Relaxed structures from a DFT study of Zr at the coincidence interface of Cu(111) with Ta-terminated WC-type TaN(0001)

They can include metastable forms and reference structures, such as a clean host or a free molecule. Learned potentials proposed many of the starting structures, and made any amorphous part.

A periodic cell (Cu83N27Ta36Zr), relaxed in r2SCAN with the first 30 atoms held:
147
Lattice="7.5849 4.3791 0 -7.5849 4.3791 0 0 0 25.7241" pbc="T T T"
N 2.486 1.462 21.23
N -0.05 2.927 21.23
N 5.007 2.927 21.23
N -2.579 4.377 21.23
N 2.478 4.377 21.23
N 7.535 4.377 21.23
N -0.042 5.841 21.23
N 5.015 5.841 21.23
N 2.478 7.306 21.23
Ta -0.865 1.463 22.699
Ta -3.431 2.9 22.699
Ta 1.626 2.899 22.699
Ta -5.96 4.403 22.699
Ta -0.904 4.404 22.699
Ta 4.153 4.404 22.699
Ta -3.393 5.842 22.699
Ta 1.664 5.842 22.699
Ta -0.902 7.279 22.699
Cu -1.906 1.466 25.014
Cu 0.795 1.462 24.975
Cu -5.442 3.501 25.014
Cu -0.385 3.5 25.014
Cu 4.672 3.501 25.014
Cu -2.908 3.8 25.014
Cu 2.149 3.8 25.014
Cu -4.434 5.844 25.014
Cu -1.733 5.841 24.975
Cu 0.622 5.845 25.014
Cu 3.324 5.841 24.975
Cu -0.38 8.179 25.014
Cu -1.733 2.889 1.348
Cu 3.323 2.889 1.345
Cu -0.485 0.738 1.357
Cu -4.221 2.88 1.353
Cu 0.838 2.882 1.352
Cu -5.552 5.044 1.352
Cu -0.495 5.045 1.352
Cu 4.565 5.045 1.353
Cu -3.013 5.116 1.359
Cu 2.043 5.115 1.354
Cu -1.692 7.259 1.354
Cu 0.795 7.268 1.351
Cu -2.991 2.123 3.41
Cu -0.461 2.141 3.404
Cu 2.065 2.121 3.405
Cu -6.8 4.316 3.412
Cu -4.265 4.316 3.406
Cu -1.743 4.317 3.412
Cu 0.794 4.322 3.403
Cu 3.317 4.319 3.404
Cu 5.853 4.319 3.406
Cu -2.997 6.518 3.406
Cu -0.467 6.5 3.413
Cu 2.063 6.512 3.405
Cu -1.714 1.379 5.451
Cu 0.797 1.368 5.457
Cu -5.531 3.545 5.456
Cu -3.001 3.559 5.473
Cu -0.47 3.568 5.459
Cu 2.059 3.561 5.451
Cu 4.59 3.565 5.457
Cu -4.26 5.745 5.456
Cu 3.327 5.75 5.458
Cu -1.749 5.755 5.459
Cu 0.795 5.754 5.463
Cu -0.473 7.936 5.479
Cu -0.453 0.611 7.534
Cu -4.272 2.786 7.531
Cu -1.722 2.812 7.526
Cu 0.788 2.804 7.495
Cu 3.328 2.798 7.495
Cu -5.52 4.963 7.48
Cu -3.008 4.992 7.546
Cu -0.493 5.019 7.488
Cu 2.059 4.996 7.503
Cu 4.627 5.015 7.477
Cu -1.756 7.183 7.537
Cu 0.792 7.172 7.554
Cu 2.039 1.997 9.486
Cu 0.721 4.258 9.505
Cu 3.411 4.278 9.471
Cu -0.452 2.03 9.607
Cu -2.987 2.07 9.57
Cu -6.739 4.23 9.591
Cu -4.277 4.186 9.587
Cu 5.868 4.242 9.584
Cu -1.717 4.262 9.572
Cu 2.034 6.355 9.649
Cu -0.527 6.46 9.6
Cu -3.06 6.414 9.651
Cu -2.902 3.567 11.614
Zr 2.185 3.581 11.614
Cu -0.34 7.992 11.636
Cu -1.821 1.259 11.662
Cu -0.486 3.355 11.713
Cu -4.404 5.482 11.681
Cu -1.801 5.645 11.736
Cu 0.538 5.703 11.71
Cu 3.444 5.774 11.723
Cu 0.78 1.287 11.754
Cu -5.488 3.292 11.757
Cu 4.825 3.383 11.755
Ta -0.869 1.487 14.014
Ta -3.43 2.928 14.005
Ta -5.945 4.41 14.024
Ta -0.882 4.421 14.022
Ta 4.149 4.414 14.037
Ta 1.674 5.844 14.017
Ta -3.396 5.888 14.013
Ta -0.895 7.301 14.011
Ta 1.604 2.909 14.14
N 2.5 1.465 15.514
N -0.073 2.944 15.523
N 5.009 2.942 15.491
N -2.576 4.401 15.478
N 2.483 4.396 15.513
N 7.538 4.394 15.484
N -0.037 5.856 15.487
N 5.015 5.858 15.489
N 2.481 7.321 15.487
Ta -0.892 1.473 16.917
Ta -3.417 2.935 16.909
Ta 1.639 2.932 16.941
Ta -5.945 4.391 16.917
Ta -0.893 4.396 16.918
Ta 4.169 4.395 16.922
Ta -3.415 5.852 16.916
Ta 1.64 5.855 16.918
Ta -0.887 7.313 16.91
N 2.484 1.467 18.368
N -0.051 2.93 18.369
N 5.012 2.93 18.363
N -2.576 4.389 18.361
N 2.483 4.392 18.37
N 7.537 4.388 18.361
N -0.046 5.851 18.362
N 5.011 5.851 18.362
N 2.483 7.31 18.361
Ta -0.89 1.466 19.809
Ta -3.418 2.926 19.807
Ta 1.639 2.926 19.814
Ta -5.946 4.385 19.809
Ta -0.89 4.386 19.809
Ta 4.168 4.385 19.81
Ta -3.418 5.845 19.809
Ta 1.638 5.846 19.809
Ta -0.889 7.305 19.808

A periodic cell (Cu83N27Ta36Zr), relaxed in r2SCAN with the first 30 atoms held:
147
Lattice="7.5849 4.3791 0 -7.5849 4.3791 0 0 0 25.7241" pbc="T T T"
N 2.486 1.462 21.23
N -0.05 2.927 21.23
N 5.007 2.927 21.23
N -2.579 4.377 21.23
N 2.478 4.377 21.23
N 7.535 4.377 21.23
N -0.042 5.841 21.23
N 5.015 5.841 21.23
N 2.478 7.306 21.23
Ta -0.865 1.463 22.699
Ta -3.431 2.9 22.699
Ta 1.626 2.899 22.699
Ta -5.96 4.403 22.699
Ta -0.904 4.404 22.699
Ta 4.153 4.404 22.699
Ta -3.393 5.842 22.699
Ta 1.664 5.842 22.699
Ta -0.902 7.279 22.699
Cu -1.906 1.466 25.014
Cu 0.795 1.462 24.975
Cu -5.442 3.501 25.014
Cu -0.385 3.5 25.014
Cu 4.672 3.501 25.014
Cu -2.908 3.8 25.014
Cu 2.149 3.8 25.014
Cu -4.434 5.844 25.014
Cu -1.733 5.841 24.975
Cu 0.622 5.845 25.014
Cu 3.324 5.841 24.975
Cu -0.38 8.179 25.014
Cu -1.734 2.924 1.347
Cu 3.327 2.919 1.347
Cu 0.801 7.304 1.347
Cu -0.481 0.772 1.358
Cu -4.219 2.914 1.355
Cu 0.839 2.917 1.358
Cu -5.551 5.081 1.357
Cu -0.492 5.08 1.359
Cu 4.564 5.081 1.359
Cu -3.008 5.151 1.355
Cu 2.046 5.151 1.358
Cu -1.69 7.295 1.359
Cu -2.991 2.184 3.414
Cu -0.472 2.208 3.405
Cu 2.064 2.187 3.414
Cu -6.796 4.383 3.415
Cu -4.259 4.383 3.399
Cu -1.738 4.383 3.415
Cu 0.797 4.383 3.417
Cu 3.316 4.368 3.406
Cu 5.854 4.383 3.414
Cu -2.988 6.578 3.414
Cu -0.449 6.571 3.406
Cu 2.068 6.577 3.414
Cu 0.776 1.481 5.446
Cu 3.328 5.812 5.446
Cu -1.699 5.857 5.446
Cu -1.734 1.469 5.477
Cu 2.062 3.643 5.484
Cu 4.593 3.644 5.478
Cu -5.52 3.654 5.457
Cu -2.993 3.653 5.456
Cu -0.471 3.663 5.484
Cu -4.255 5.843 5.455
Cu 0.813 5.847 5.484
Cu -0.455 8.037 5.478
Cu -0.479 0.747 7.528
Cu -4.258 2.873 7.47
Cu 0.777 2.934 7.545
Cu -5.562 5.144 7.47
Cu -2.943 5.136 7.47
Cu -0.44 5.132 7.546
Cu 2.071 5.087 7.546
Cu 4.593 5.093 7.528
Cu -1.708 7.313 7.529
Cu -1.747 2.94 7.554
Cu 3.327 2.898 7.555
Cu 0.827 7.313 7.556
Cu -2.963 2.132 9.593
Cu -0.473 2.165 9.617
Cu 2.003 2.297 9.641
Cu -6.848 4.392 9.595
Cu -1.607 4.386 9.643
Cu 0.802 4.385 9.634
Cu 3.363 4.387 9.618
Cu 5.861 4.383 9.607
Cu 2.012 6.468 9.644
Cu -2.951 6.626 9.597
Cu -0.481 6.598 9.617
Zr -4.254 4.384 9.66
Cu -1.841 1.442 11.687
Cu 0.818 1.382 11.727
Cu -0.299 3.453 11.739
Cu 4.674 3.561 11.692
Cu 2.159 3.894 11.739
Cu 0.547 5.803 11.736
Cu -1.808 5.868 11.728
Cu 3.396 5.898 11.727
Cu -0.415 8.142 11.691
Cu -5.524 3.429 11.789
Cu -2.788 3.752 11.786
Cu -4.446 5.97 11.785
Ta -0.866 1.472 14.02
Ta -3.442 2.892 14.035
Ta 1.62 2.902 14.026
Ta -5.962 4.418 14.036
Ta -0.899 4.407 14.027
Ta 4.145 4.398 14.021
Ta -3.381 5.837 14.036
Ta 1.664 5.836 14.026
Ta -0.894 7.275 14.02
N 2.488 1.467 15.498
N -0.053 2.93 15.493
N 5.008 2.925 15.491
N -2.576 4.373 15.498
N 2.477 4.374 15.493
N 7.535 4.38 15.491
N -0.039 5.843 15.493
N 5.011 5.841 15.491
N 2.473 7.306 15.498
Ta -0.892 1.462 16.914
Ta -3.419 2.922 16.919
Ta 1.638 2.922 16.917
Ta -5.947 4.382 16.919
Ta -0.89 4.381 16.917
Ta 4.168 4.38 16.915
Ta -3.418 5.841 16.919
Ta 1.637 5.841 16.917
Ta -0.89 7.303 16.914
N 2.481 1.463 18.364
N -0.048 2.922 18.362
N 5.009 2.923 18.362
N -2.576 4.381 18.364
N 2.481 4.381 18.362
N 7.536 4.382 18.362
N -0.047 5.842 18.362
N 5.01 5.84 18.362
N 2.48 7.301 18.364
Ta -0.891 1.462 19.808
Ta -3.418 2.922 19.809
Ta 1.638 2.922 19.808
Ta -5.947 4.381 19.809
Ta -0.89 4.381 19.808
Ta 4.167 4.381 19.808
Ta -3.419 5.841 19.809
Ta 1.638 5.841 19.808
Ta -0.89 7.301 19.808

A periodic cell (Cu83N27Ta36Zr), relaxed in r2SCAN with the first 30 atoms held:
147
Lattice="7.5849 4.3791 0 -7.5849 4.3791 0 0 0 25.7241" pbc="T T T"
N 2.486 1.462 21.23
N -0.05 2.927 21.23
N 5.007 2.927 21.23
N -2.579 4.377 21.23
N 2.478 4.377 21.23
N 7.535 4.377 21.23
N -0.042 5.841 21.23
N 5.015 5.841 21.23
N 2.478 7.306 21.23
Ta -0.865 1.463 22.699
Ta -3.431 2.9 22.699
Ta 1.626 2.899 22.699
Ta -5.96 4.403 22.699
Ta -0.904 4.404 22.699
Ta 4.153 4.404 22.699
Ta -3.393 5.842 22.699
Ta 1.664 5.842 22.699
Ta -0.902 7.279 22.699
Cu -1.906 1.466 25.014
Cu 0.795 1.462 24.975
Cu -5.442 3.501 25.014
Cu -0.385 3.5 25.014
Cu 4.672 3.501 25.014
Cu -2.908 3.8 25.014
Cu 2.149 3.8 25.014
Cu -4.434 5.844 25.014
Cu -1.733 5.841 24.975
Cu 0.622 5.845 25.014
Cu 3.324 5.841 24.975
Cu -0.38 8.179 25.014
Cu -0.47 0.726 1.363
Cu -4.21 2.875 1.361
Cu -1.72 2.874 1.353
Cu 0.847 2.87 1.364
Cu 3.334 2.88 1.358
Cu -5.536 5.038 1.366
Cu -0.48 5.032 1.358
Cu 4.572 5.035 1.358
Cu -3.001 5.105 1.365
Cu 2.054 5.106 1.367
Cu -1.683 7.246 1.356
Cu 0.807 7.262 1.354
Cu -2.974 2.101 3.42
Cu -0.441 2.11 3.427
Cu 2.086 2.106 3.436
Cu -6.773 4.303 3.428
Cu -4.238 4.304 3.431
Cu -1.719 4.288 3.413
Cu 0.817 4.298 3.424
Cu 3.33 4.299 3.427
Cu 5.87 4.297 3.402
Cu -2.978 6.492 3.422
Cu -0.444 6.479 3.412
Cu 2.083 6.502 3.419
Cu -1.696 1.336 5.468
Cu 0.84 1.347 5.51
Cu -5.49 3.545 5.488
Cu -2.966 3.526 5.489
Cu -0.434 3.52 5.475
Cu 2.088 3.529 5.513
Cu 4.612 3.534 5.462
Cu -4.23 5.727 5.513
Cu -1.708 5.707 5.455
Cu 0.832 5.723 5.472
Cu 3.341 5.725 5.478
Cu -0.436 7.915 5.462
Cu -0.408 0.581 7.539
Cu -4.238 2.763 7.548
Cu -1.687 2.753 7.533
Cu -0.428 4.937 7.493
Cu 4.611 4.97 7.493
Cu -1.693 7.131 7.468
Cu 0.846 7.145 7.515
Cu 0.832 2.76 7.618
Cu 3.371 2.78 7.598
Cu -2.962 4.94 7.556
Cu 2.091 4.943 7.571
Cu -5.467 4.963 7.623
Cu 5.846 4.179 9.458
Cu -0.428 6.354 9.482
Cu -2.943 2.013 9.561
Cu -6.771 4.119 9.616
Cu -1.629 4.189 9.583
Cu -2.872 6.35 9.584
Cu 2.075 6.351 9.64
Cu -0.52 1.94 9.691
Cu -4.161 4.078 9.69
Cu 0.79 4.256 9.656
Cu 3.435 4.301 9.668
Zr 2.119 2.051 10.092
Cu -0.792 7.644 11.434
Cu -2.405 3.269 11.685
Cu 5.65 5.293 11.703
Cu 3.453 6.033 11.733
Cu -0.043 3.115 11.833
Cu 4.292 3.107 11.768
Cu 2.165 4.16 11.842
Cu -2.037 5.528 11.753
Cu 0.276 5.535 11.794
Cu 1.652 7.479 11.802
Cu 0.539 0.826 11.877
Cu -4.405 4.914 11.944
Ta -0.899 1.513 14.024
Ta 1.632 2.9 13.983
Ta -3.456 2.951 14.023
Ta -0.898 4.407 14.019
Ta 4.146 4.428 14.004
Ta 1.644 5.858 14.033
Ta -0.897 7.324 13.967
Ta -5.95 4.405 14.085
Ta -3.402 5.891 14.06
N 2.484 1.479 15.51
N -0.051 2.947 15.48
N 5.009 2.958 15.484
N -2.58 4.406 15.494
N 2.474 4.394 15.475
N 7.524 4.407 15.489
N -0.051 5.862 15.477
N 4.999 5.871 15.487
N 2.472 7.319 15.509
Ta -0.896 1.48 16.912
Ta -3.421 2.939 16.916
Ta 1.636 2.938 16.907
Ta -5.952 4.398 16.93
Ta -0.892 4.399 16.91
Ta 4.163 4.399 16.908
Ta -3.419 5.861 16.922
Ta 1.633 5.854 16.914
Ta -0.893 7.32 16.903
N 2.479 1.476 18.364
N -0.049 2.934 18.358
N 5.01 2.936 18.359
N -2.577 4.392 18.362
N 2.478 4.391 18.357
N 7.531 4.392 18.361
N -0.051 5.854 18.357
N 5.006 5.853 18.359
N 2.479 7.31 18.365
Ta -0.892 1.468 19.806
Ta -3.419 2.928 19.808
Ta 1.637 2.928 19.806
Ta -5.948 4.387 19.81
Ta -0.891 4.387 19.806
Ta 4.166 4.387 19.806
Ta -3.42 5.848 19.809
Ta 1.636 5.846 19.807
Ta -0.891 7.307 19.805

A periodic cell (Cu83N27Ta36Zr), relaxed in r2SCAN with the first 30 atoms held:
147
Lattice="7.5849 4.3791 0 -7.5849 4.3791 0 0 0 25.7241" pbc="T T T"
N 2.486 1.462 21.23
N -0.05 2.927 21.23
N 5.007 2.927 21.23
N -2.579 4.377 21.23
N 2.478 4.377 21.23
N 7.535 4.377 21.23
N -0.042 5.841 21.23
N 5.015 5.841 21.23
N 2.478 7.306 21.23
Ta -0.865 1.463 22.699
Ta -3.431 2.9 22.699
Ta 1.626 2.899 22.699
Ta -5.96 4.403 22.699
Ta -0.904 4.404 22.699
Ta 4.153 4.404 22.699
Ta -3.393 5.842 22.699
Ta 1.664 5.842 22.699
Ta -0.902 7.279 22.699
Cu -1.906 1.466 25.014
Cu 0.795 1.462 24.975
Cu -5.442 3.501 25.014
Cu -0.385 3.5 25.014
Cu 4.672 3.501 25.014
Cu -2.908 3.8 25.014
Cu 2.149 3.8 25.014
Cu -4.434 5.844 25.014
Cu -1.733 5.841 24.975
Cu 0.622 5.845 25.014
Cu 3.324 5.841 24.975
Cu -0.38 8.179 25.014
Cu -4.198 2.834 1.349
Cu -1.714 2.844 1.348
Cu 0.859 2.829 1.346
Cu 3.348 2.844 1.347
Cu -5.528 4.999 1.348
Cu -0.471 4.996 1.35
Cu 0.818 7.221 1.344
Cu -0.462 0.691 1.358
Cu 4.587 4.999 1.353
Cu -2.99 5.072 1.362
Cu 2.065 5.068 1.361
Cu -1.671 7.212 1.352
Cu -2.956 2.036 3.411
Cu 2.107 2.036 3.404
Cu -0.428 2.05 3.402
Cu -6.758 4.227 3.401
Cu -4.224 4.234 3.397
Cu -1.704 4.232 3.412
Cu 0.835 4.222 3.394
Cu 3.358 4.232 3.413
Cu 5.894 4.232 3.401
Cu -2.953 6.433 3.415
Cu -0.422 6.409 3.403
Cu 2.104 6.426 3.406
Cu 0.851 1.242 5.439
Cu -5.467 3.429 5.446
Cu 0.861 5.599 5.438
Cu -1.675 1.246 5.453
Cu -2.955 3.442 5.461
Cu -0.416 3.431 5.451
Cu 2.121 3.434 5.465
Cu 4.66 3.444 5.464
Cu -4.196 5.627 5.457
Cu -1.674 5.627 5.473
Cu 3.382 5.62 5.476
Cu -0.411 7.804 5.454
Cu -0.398 0.44 7.492
Cu -4.205 2.629 7.537
Cu 0.867 2.631 7.491
Cu -1.693 2.655 7.486
Cu 3.432 2.657 7.494
Cu -5.444 4.823 7.469
Cu -2.927 4.839 7.544
Cu -0.383 4.803 7.5
Cu 4.689 4.832 7.534
Cu 0.874 6.966 7.458
Cu 2.144 4.812 7.561
Cu -1.651 7.022 7.553
Cu -6.678 3.962 9.437
Cu -0.455 1.861 9.491
Cu 2.204 1.853 9.474
Cu -0.374 6.148 9.535
Cu -2.941 1.852 9.583
Cu 0.904 3.947 9.614
Cu -4.209 4.021 9.584
Cu -1.62 4.046 9.565
Cu 3.501 4.057 9.583
Cu -2.898 6.23 9.63
Cu 2.11 6.189 9.649
Cu 6.009 4.02 9.684
Zr 0.817 1.026 11.623
Cu 2.435 3.236 11.602
Cu -2.838 3.314 11.559
Cu -0.131 7.362 11.57
Cu 0.831 5.163 11.715
Cu -4.163 5.353 11.656
Cu -1.65 5.431 11.73
Cu 3.336 5.433 11.726
Cu 5.696 5.427 11.745
Cu -5.309 3.131 11.82
Cu -0.474 3.183 11.763
Cu 4.866 3.174 11.809
Ta -3.446 2.953 13.999
Ta 1.605 2.971 14.015
Ta -0.893 4.434 14.03
Ta 4.154 4.439 14.034
Ta -3.408 5.917 14.022
Ta 1.649 5.918 14.024
Ta -0.923 7.371 14.006
Ta -0.888 1.512 14.072
Ta -5.937 4.411 14.106
N -0.058 0.042 15.512
N -2.587 1.502 15.502
N 2.478 1.515 15.501
N -5.104 2.953 15.515
N -0.056 2.97 15.505
N 4.999 2.966 15.492
N -2.583 4.426 15.485
N 2.469 4.423 15.488
N -0.057 5.889 15.486
Ta -0.898 1.495 16.931
Ta -3.422 2.956 16.916
Ta 1.633 2.957 16.919
Ta -5.951 4.415 16.936
Ta -0.897 4.417 16.917
Ta 4.158 4.414 16.919
Ta -3.424 5.874 16.917
Ta 1.63 5.872 16.918
Ta -0.897 7.333 16.917
N 2.478 1.487 18.367
N -0.051 2.947 18.366
N 5.005 2.944 18.363
N -2.581 4.404 18.363
N 2.476 4.404 18.363
N 7.532 4.402 18.37
N -0.052 5.865 18.363
N 5.003 5.865 18.366
N 2.479 7.321 18.366
Ta -0.893 1.474 19.812
Ta -3.42 2.934 19.81
Ta 1.636 2.934 19.81
Ta -5.948 4.392 19.813
Ta -0.892 4.393 19.81
Ta 4.164 4.392 19.81
Ta -3.421 5.853 19.809
Ta 1.635 5.853 19.81
Ta -0.892 7.313 19.81

A slab (Cu84N27Ta36Zr), relaxed in r2SCAN with the first 30 atoms held:
148
Lattice="7.5849 4.3791 0 -7.5849 4.3791 0 0 0 36.35" pbc="T T F"
N 2.486 1.462 13.709
N -0.051 2.927 13.709
N 5.006 2.927 13.709
N -2.579 4.377 13.709
N 2.478 4.377 13.709
N 7.534 4.377 13.709
N -0.042 5.842 13.709
N 5.014 5.842 13.709
N 2.478 7.306 13.709
Ta -0.865 1.463 15.178
Ta -3.431 2.9 15.178
Ta 1.625 2.899 15.178
Ta -5.961 4.404 15.178
Ta -0.904 4.404 15.178
Ta 4.153 4.404 15.178
Ta -3.393 5.842 15.178
Ta 1.663 5.842 15.178
Ta -0.903 7.279 15.178
Cu -1.906 1.466 17.493
Cu 0.795 1.462 17.453
Cu -5.442 3.501 17.493
Cu -0.385 3.501 17.493
Cu 4.671 3.501 17.493
Cu -2.908 3.8 17.493
Cu 2.148 3.8 17.493
Cu -4.435 5.845 17.493
Cu -1.733 5.841 17.453
Cu 0.622 5.845 17.493
Cu 3.323 5.841 17.453
Cu -0.38 8.179 17.493
Zr 0.802 1.459 4.32
Ta -0.934 1.462 6.532
Ta -3.421 2.918 6.492
Ta 1.66 2.96 6.533
Ta -5.925 4.344 6.533
Ta -0.894 4.388 6.463
Ta 4.164 4.385 6.492
Ta -3.413 5.842 6.464
Ta 1.642 5.841 6.492
Ta -0.894 7.296 6.463
N 2.487 1.463 7.964
N -0.051 2.927 7.964
N 5.01 2.921 7.954
N -2.575 4.383 7.954
N 2.492 4.403 7.983
N 7.534 4.377 7.964
N -0.049 5.841 7.954
N 4.985 5.842 7.983
N 2.493 7.28 7.983
Ta -0.891 1.462 9.392
Ta -3.417 2.924 9.389
Ta 1.638 2.922 9.392
Ta -5.947 4.381 9.392
Ta -0.89 4.382 9.379
Ta 4.168 4.379 9.389
Ta -3.418 5.841 9.379
Ta 1.635 5.841 9.389
Ta -0.89 7.301 9.379
N 2.482 1.462 10.837
N -0.048 2.923 10.837
N 5.01 2.92 10.834
N -2.575 4.383 10.834
N 2.481 4.382 10.838
N 7.536 4.38 10.837
N -0.05 5.841 10.834
N 5.008 5.841 10.837
N 2.481 7.3 10.838
Ta -0.891 1.462 12.284
Ta -3.418 2.923 12.284
Ta 1.638 2.922 12.284
Ta -5.947 4.381 12.284
Ta -0.89 4.382 12.282
Ta 4.167 4.381 12.284
Ta -3.419 5.841 12.282
Ta 1.637 5.841 12.284
Ta -0.891 7.301 12.282
Cu -0.482 0.772 19.571
Cu -4.22 2.917 19.571
Cu -1.731 2.924 19.564
Cu 0.837 2.918 19.571
Cu 3.325 2.924 19.564
Cu -5.548 5.082 19.572
Cu -0.492 5.082 19.572
Cu 4.565 5.082 19.572
Cu -3.01 5.151 19.571
Cu 2.047 5.151 19.571
Cu -1.692 7.297 19.571
Cu 0.797 7.303 19.564
Cu -2.99 2.188 21.637
Cu -0.463 2.202 21.637
Cu 2.066 2.188 21.637
Cu -6.796 4.382 21.638
Cu -4.26 4.385 21.633
Cu -1.739 4.382 21.638
Cu 0.797 4.385 21.633
Cu 3.317 4.382 21.637
Cu 5.853 4.385 21.633
Cu -2.992 6.581 21.637
Cu -0.462 6.567 21.637
Cu 2.065 6.581 21.637
Cu -1.729 1.465 23.701
Cu 0.798 1.465 23.7
Cu -5.523 3.656 23.702
Cu -2.996 3.654 23.702
Cu -0.466 3.657 23.702
Cu 2.061 3.654 23.702
Cu 4.59 3.656 23.702
Cu -4.257 5.844 23.701
Cu -1.73 5.844 23.7
Cu 0.799 5.844 23.701
Cu 3.326 5.844 23.7
Cu -0.467 8.033 23.702
Cu -0.464 0.737 25.766
Cu -4.257 2.927 25.767
Cu -1.728 2.926 25.766
Cu 0.8 2.927 25.767
Cu 3.328 2.926 25.766
Cu -5.521 5.116 25.767
Cu -2.992 5.116 25.766
Cu -0.465 5.116 25.767
Cu 2.064 5.116 25.766
Cu 4.592 5.116 25.767
Cu -1.729 7.306 25.767
Cu 0.8 7.306 25.766
Cu -2.989 2.199 27.826
Cu -0.461 2.199 27.826
Cu 2.067 2.199 27.826
Cu -6.781 4.388 27.826
Cu -4.253 4.389 27.825
Cu -1.725 4.388 27.826
Cu 0.803 4.389 27.825
Cu 3.332 4.388 27.826
Cu 5.86 4.389 27.825
Cu -2.989 6.578 27.826
Cu -0.461 6.578 27.826
Cu 2.068 6.578 27.826
Cu -1.725 1.469 29.867
Cu 0.803 1.469 29.868
Cu -5.518 3.658 29.867
Cu -2.99 3.658 29.866
Cu -0.461 3.659 29.867
Cu 2.066 3.659 29.866
Cu 4.595 3.658 29.867
Cu -4.254 5.848 29.867
Cu -1.725 5.848 29.868
Cu 0.803 5.848 29.867
Cu 3.331 5.848 29.868
Cu -0.462 8.038 29.866

A slab (Cu83N27Ta36Zr), relaxed in r2SCAN with the first 30 atoms held:
147
Lattice="7.5849 4.3791 0 -7.5849 4.3791 0 0 0 36.35" pbc="T T F"
N 2.486 1.462 13.709
N -0.051 2.927 13.709
N 5.006 2.927 13.709
N -2.579 4.377 13.709
N 2.478 4.377 13.709
N 7.534 4.377 13.709
N -0.042 5.842 13.709
N 5.014 5.842 13.709
N 2.478 7.306 13.709
Ta -0.865 1.463 15.178
Ta -3.431 2.9 15.178
Ta 1.625 2.899 15.178
Ta -5.961 4.404 15.178
Ta -0.904 4.404 15.178
Ta 4.153 4.404 15.178
Ta -3.393 5.842 15.178
Ta 1.663 5.842 15.178
Ta -0.903 7.279 15.178
Cu -1.906 1.466 17.493
Cu 0.795 1.462 17.453
Cu -5.442 3.501 17.493
Cu -0.385 3.501 17.493
Cu 4.671 3.501 17.493
Cu -2.908 3.8 17.493
Cu 2.148 3.8 17.493
Cu -4.435 5.845 17.493
Cu -1.733 5.841 17.453
Cu 0.622 5.845 17.493
Cu 3.323 5.841 17.453
Cu -0.38 8.179 17.493
Ta -0.891 1.462 6.5
Ta -3.419 2.922 6.5
Ta 1.638 2.922 6.5
Ta -5.947 4.382 6.5
Ta -0.891 4.382 6.5
Ta 4.166 4.382 6.5
Ta -3.419 5.841 6.5
Ta 1.638 5.841 6.5
Ta -0.89 7.301 6.5
N 2.481 1.462 7.971
N -0.048 2.922 7.971
N 5.009 2.922 7.971
N -2.576 4.382 7.971
N 2.48 4.382 7.971
N 7.537 4.382 7.971
N -0.048 5.841 7.971
N 5.009 5.841 7.971
N 2.48 7.301 7.971
Ta -0.891 1.462 9.386
Ta -3.419 2.922 9.386
Ta 1.638 2.922 9.386
Ta -5.947 4.382 9.386
Ta -0.89 4.382 9.386
Ta 4.166 4.381 9.386
Ta -3.419 5.841 9.386
Ta 1.638 5.841 9.386
Ta -0.89 7.301 9.386
N 2.481 1.462 10.837
N -0.048 2.922 10.837
N 5.009 2.922 10.837
N -2.576 4.381 10.837
N 2.48 4.381 10.837
N 7.537 4.381 10.837
N -0.047 5.841 10.837
N 5.009 5.841 10.837
N 2.48 7.301 10.837
Ta -0.891 1.462 12.284
Ta -3.419 2.922 12.284
Ta 1.638 2.922 12.284
Ta -5.947 4.381 12.284
Ta -0.89 4.381 12.284
Ta 4.166 4.381 12.284
Ta -3.419 5.841 12.284
Ta 1.638 5.841 12.284
Ta -0.89 7.301 12.284
Cu -0.483 0.771 19.57
Cu -4.22 2.919 19.571
Cu -1.732 2.922 19.564
Cu 0.837 2.917 19.571
Cu 3.325 2.923 19.563
Cu -5.548 5.083 19.572
Cu -0.491 5.081 19.572
Cu 2.047 5.15 19.57
Cu 4.563 5.08 19.572
Cu -3.008 5.151 19.571
Cu -1.691 7.295 19.571
Cu 0.799 7.304 19.564
Cu -2.992 2.186 21.636
Cu -0.462 2.201 21.637
Cu 2.067 2.19 21.639
Cu -6.795 4.385 21.636
Cu -4.258 4.387 21.631
Cu -1.736 4.38 21.637
Cu 0.8 4.383 21.635
Cu 3.317 4.38 21.64
Cu 5.853 4.383 21.632
Cu -2.991 6.581 21.636
Cu -0.458 6.566 21.636
Cu 2.067 6.579 21.636
Cu -1.726 1.464 23.696
Cu 0.802 1.467 23.702
Cu -5.52 3.656 23.696
Cu -2.993 3.654 23.697
Cu -0.461 3.656 23.704
Cu 2.063 3.654 23.711
Cu 4.591 3.656 23.704
Cu -4.255 5.845 23.702
Cu -1.727 5.844 23.694
Cu 0.804 5.842 23.702
Cu 3.328 5.842 23.702
Cu -0.465 8.033 23.697
Cu -0.459 0.738 25.759
Cu -4.255 2.921 25.76
Cu -1.722 2.926 25.759
Cu 0.804 2.926 25.776
Cu 3.328 2.926 25.776
Cu -5.518 5.117 25.77
Cu -2.992 5.118 25.76
Cu -0.46 5.115 25.77
Cu 2.066 5.112 25.777
Cu 4.593 5.115 25.768
Cu -1.731 7.306 25.76
Cu 0.804 7.301 25.759
Cu -2.974 2.201 27.816
Cu -0.453 2.2 27.823
Cu -6.777 4.372 27.816
Cu -4.256 4.373 27.813
Cu -1.734 4.396 27.816
Cu 5.872 4.396 27.815
Cu -2.994 6.579 27.823
Cu -0.472 6.579 27.815
Cu 2.069 6.568 27.823
Cu 2.069 2.208 27.866
Cu 0.815 4.381 27.865
Cu 3.325 4.381 27.866
Cu 0.762 1.406 29.876
Cu -1.728 1.464 29.891
Cu -0.533 3.649 29.874
Cu 4.672 3.649 29.874
Cu -5.515 3.662 29.89
Cu -2.988 3.656 29.881
Cu -4.208 5.784 29.874
Cu -1.718 5.843 29.892
Cu 0.774 5.914 29.874
Cu 3.365 5.913 29.875
Cu -0.459 8.036 29.881
Zr 2.069 3.655 30.31
